Relaxed point defects in B3PAs2 (Cmc21)

Each is one defect in a periodic cell, named by the atoms that it adds and removes. Nearby atoms may have rearranged, and its site needn't be the most stable one. Unless it was free, the lattice is the bulk crystal's, which may come from another functional.

One interstitial B atom (As24B37P12, charge +3), loosely relaxed in r2SCAN:
73
Lattice="4.9587 8.5883 0 4.9587 -8.5883 0 0 0 -10.9587" pbc="T T T"
B 6.533 -1.877 -10.951
B 1.591 0.985 -10.956
B 3.364 3.846 -10.953
B 4.957 -4.864 -10.89
B 4.948 0.871 -10.859
B 4.956 6.603 -10.855
P 4.963 -4.812 -8.894
As 3.32 -1.899 -8.901
As 6.588 -1.901 -8.88
P 4.951 0.929 -8.879
As 1.64 0.958 -8.893
As 8.278 0.951 -8.893
As 3.323 3.82 -8.872
As 6.579 3.806 -8.903
P 4.957 6.654 -8.871
B 3.37 -3.885 -8.295
B 6.536 -3.873 -8.214
B 1.58 -0.999 -8.23
B 8.332 -1.011 -8.222
B 3.374 1.86 -8.221
B 6.544 1.852 -8.237
B 4.958 -6.63 -8.137
B 4.96 -0.883 -8.133
B 4.97 4.834 -8.114
P 4.931 -6.704 -6.163
As 3.329 -3.62 -6.216
As 8.276 -1.006 -6.157
As 1.61 -0.914 -6.166
As 3.329 1.91 -6.152
As 6.626 1.885 -6.173
As 6.575 -3.821 -6.14
P 4.982 -0.873 -6.149
P 4.98 4.799 -6.12
B 6.509 -1.87 -5.47
B 3.374 -1.724 -5.491
B 8.321 0.947 -5.498
B 1.579 1.026 -5.478
B 3.372 3.856 -5.475
B 4.976 0.923 -5.381
B 6.605 3.827 -5.446
B 4.971 6.613 -5.38
B 4.868 -4.922 -5.324
B 3.322 -4.636 -4.443
As 3.308 -1.855 -3.432
As 6.595 -1.869 -3.403
As 1.649 0.947 -3.409
P 4.935 0.907 -3.395
As 8.28 0.988 -3.426
As 3.321 3.814 -3.408
P 4.946 6.689 -3.398
P 5.068 -4.842 -3.326
As 6.453 3.737 -3.336
B 3.38 -3.867 -2.831
B 6.58 -3.801 -2.714
B 1.578 -1.001 -2.727
B 8.33 -0.975 -2.732
B 6.518 1.796 -2.716
B 3.372 1.858 -2.73
B 4.983 -6.646 -2.624
B 4.949 -0.899 -2.633
B 4.907 4.901 -2.614
As 3.318 -3.851 -0.691
As 1.63 -0.97 -0.663
As 8.281 -0.971 -0.659
P 4.957 -0.941 -0.652
As 3.325 1.894 -0.66
As 6.589 1.869 -0.651
P 4.965 -6.689 -0.648
As 6.597 -3.826 -0.648
P 4.947 4.797 -0.633
B 3.367 -1.884 -0.034
B 8.33 0.979 0
B 6.531 3.836 -0.029

One interstitial B atom (As24B37P12, charge +1), loosely relaxed in r2SCAN:
73
Lattice="4.9587 8.5883 0 4.9587 -8.5883 0 0 0 -10.9587" pbc="T T T"
B 1.591 0.982 -10.955
B 8.333 0.972 -10.957
B 4.951 -4.864 -10.885
B 4.949 0.868 -10.858
B 4.958 6.598 -10.862
P 4.956 -4.812 -8.875
As 3.321 -1.911 -8.892
As 6.587 -1.91 -8.885
P 4.95 0.928 -8.875
As 8.28 0.943 -8.884
As 1.638 0.956 -8.884
As 3.321 3.823 -8.874
As 6.589 3.807 -8.889
P 4.958 6.651 -8.872
B 3.369 -3.88 -8.24
B 6.529 -3.859 -8.222
B 1.58 -0.994 -8.232
B 8.328 -1.008 -8.222
B 3.372 1.87 -8.219
B 6.54 1.856 -8.232
B 4.953 -6.623 -8.132
B 4.956 -0.879 -8.135
B 4.964 4.842 -8.123
As 1.615 -0.923 -6.159
As 6.604 1.877 -6.158
P 4.948 -6.7 -6.142
As 6.549 -3.815 -6.139
As 3.309 -3.633 -6.136
As 8.272 -0.988 -6.146
P 4.969 -0.883 -6.146
As 3.321 1.912 -6.142
P 4.974 4.799 -6.126
B 6.52 -1.866 -5.483
B 3.374 -1.718 -5.478
B 1.581 1.005 -5.481
B 8.329 0.96 -5.489
B 6.555 3.79 -5.46
B 3.365 3.864 -5.484
B 4.968 0.901 -5.386
B 4.97 6.606 -5.386
B 4.919 -4.957 -5.332
B 3.328 -4.641 -4.416
P 5.041 -4.881 -3.368
As 6.583 -1.888 -3.405
As 3.331 -1.794 -3.417
P 4.956 0.927 -3.392
As 1.637 0.956 -3.403
As 8.284 0.953 -3.412
As 6.488 3.715 -3.387
As 3.321 3.824 -3.409
P 4.967 6.671 -3.395
B 3.397 -3.765 -2.898
B 6.548 -3.82 -2.729
B 1.577 -0.975 -2.733
B 8.33 -0.999 -2.745
B 6.538 1.806 -2.72
B 3.375 1.871 -2.737
B 4.961 -6.652 -2.621
B 4.964 -0.854 -2.633
B 4.941 4.884 -2.626
As 3.318 -3.854 -0.726
As 6.589 -3.827 -0.656
As 1.631 -0.968 -0.661
As 8.28 -0.973 -0.666
P 4.955 -0.937 -0.651
As 3.322 1.899 -0.66
As 6.588 1.872 -0.652
P 4.96 -6.684 -0.641
P 4.951 4.791 -0.642
B 3.372 -1.896 -0.036
B 6.537 -1.876 -0.002
B 3.369 3.85 0.001
B 6.543 3.835 -0.025

One interstitial B atom (As24B37P12, charge +2, atomic moments summing to 0.6 μB), loosely relaxed in r2SCAN:
73
Lattice="4.9587 8.5883 0 4.9587 -8.5883 0 0 0 -10.9587" pbc="T T T"
B 1.592 0.98 -10.955
B 8.332 0.973 -10.957
B 4.959 -4.866 -10.888
B 4.949 0.867 -10.859
B 4.958 6.601 -10.861
P 4.965 -4.816 -8.885
As 3.32 -1.903 -8.898
As 6.59 -1.908 -8.883
P 4.951 0.926 -8.875
As 8.281 0.946 -8.885
As 1.638 0.956 -8.886
As 3.322 3.818 -8.876
As 6.579 3.803 -8.898
P 4.956 6.653 -8.873
B 3.369 -3.883 -8.292
B 6.532 -3.862 -8.225
B 1.577 -0.993 -8.236
B 8.329 -1.005 -8.224
B 3.372 1.867 -8.223
B 6.542 1.856 -8.237
B 4.954 -6.622 -8.134
B 4.958 -0.882 -8.136
B 4.962 4.842 -8.126
As 3.308 -3.652 -6.203
As 8.272 -0.983 -6.151
As 1.613 -0.923 -6.165
As 6.611 1.887 -6.166
P 4.938 -6.689 -6.148
As 6.569 -3.813 -6.142
P 4.97 -0.887 -6.147
As 3.323 1.908 -6.149
P 4.964 4.807 -6.129
B 6.521 -1.867 -5.479
B 3.371 -1.747 -5.484
B 1.581 1.013 -5.48
B 8.326 0.963 -5.489
B 6.564 3.823 -5.465
B 3.369 3.854 -5.484
B 4.968 0.906 -5.384
B 4.965 6.612 -5.387
B 4.918 -4.914 -5.339
B 3.346 -4.628 -4.41
As 6.591 -1.881 -3.406
As 3.318 -1.84 -3.418
P 4.951 0.918 -3.391
As 1.643 0.952 -3.403
As 8.285 0.958 -3.41
As 6.467 3.74 -3.356
As 3.324 3.812 -3.412
P 4.954 6.679 -3.4
P 5.068 -4.857 -3.332
B 3.39 -3.825 -2.837
B 6.576 -3.807 -2.72
B 1.573 -0.988 -2.732
B 8.329 -0.989 -2.734
B 6.536 1.809 -2.716
B 3.375 1.864 -2.732
B 4.968 -6.647 -2.617
B 4.958 -0.878 -2.636
B 4.913 4.898 -2.619
As 3.317 -3.854 -0.693
As 1.629 -0.968 -0.662
As 8.277 -0.971 -0.658
P 4.955 -0.939 -0.651
As 3.322 1.893 -0.657
P 4.962 -6.687 -0.637
As 6.593 -3.826 -0.649
As 6.588 1.87 -0.648
P 4.946 4.794 -0.637
B 3.369 -1.889 -0.037
B 6.536 -1.877 0
B 3.368 3.843 0
B 6.534 3.833 -0.029

P in place of one B atom (As24B35P13, charge +1, atomic moments summing to 0.5 μB), loosely relaxed in r2SCAN:
72
Lattice="4.9587 8.5883 0 4.9587 -8.5883 0 0 0 -10.9587" pbc="T T T"
B 3.406 -1.895 -10.951
B 3.39 3.895 -10.952
B 8.318 0.977 -10.949
B 4.93 6.568 -10.851
B 4.951 -4.822 -10.849
B 4.987 0.862 -10.847
P 4.954 -4.79 -8.865
As 3.33 -1.905 -8.88
As 6.595 -1.906 -8.889
P 4.969 0.929 -8.86
As 8.279 0.961 -8.873
As 3.33 3.83 -8.882
As 6.592 3.824 -8.882
P 4.956 6.65 -8.869
As 1.64 0.97 -8.726
B 3.369 -3.855 -8.218
B 6.543 -3.856 -8.226
B 1.584 -1.015 -8.215
B 8.331 -0.995 -8.226
B 3.401 1.887 -8.203
B 6.544 1.877 -8.215
B 4.931 -6.589 -8.098
B 4.963 -0.883 -8.125
B 4.96 4.846 -8.121
P 4.949 -6.653 -6.104
As 3.321 -3.823 -6.144
As 6.591 -3.824 -6.15
As 1.634 -0.97 -6.126
As 8.279 -0.962 -6.147
P 4.962 -0.934 -6.135
As 3.332 1.906 -6.118
As 6.594 1.903 -6.141
P 4.958 4.792 -6.134
B 3.383 -1.874 -5.49
B 6.544 -1.873 -5.484
B 1.584 0.992 -5.46
B 8.328 0.988 -5.481
B 3.374 3.862 -5.489
B 6.542 3.856 -5.481
B 4.958 -4.838 -5.385
B 4.969 0.873 -5.387
B 4.951 6.599 -5.392
P 4.956 -4.781 -3.4
As 3.334 -1.906 -3.419
As 6.594 -1.903 -3.405
P 4.97 0.929 -3.401
As 1.636 0.957 -3.358
As 8.274 0.957 -3.41
As 3.325 3.838 -3.418
As 6.592 3.828 -3.404
P 4.95 6.647 -3.406
B 1.582 -1.035 -2.769
B 3.397 1.891 -2.77
B 4.931 -6.584 -2.666
B 3.374 -3.851 -2.746
B 6.541 -3.855 -2.748
B 8.334 -0.995 -2.747
B 4.956 -0.877 -2.65
B 6.544 1.875 -2.747
B 4.953 4.851 -2.645
P 4.806 -6.556 -0.698
As 3.326 -3.818 -0.666
As 6.594 -3.824 -0.672
As 1.626 -1.243 -0.736
As 8.284 -0.969 -0.67
P 4.956 -0.934 -0.659
As 6.596 1.903 -0.667
As 3.511 2.027 -0.716
P 4.955 4.801 -0.654
B 6.543 -1.872 -0.008
P 1.616 1.003 -0.043
B 6.541 3.859 0.001
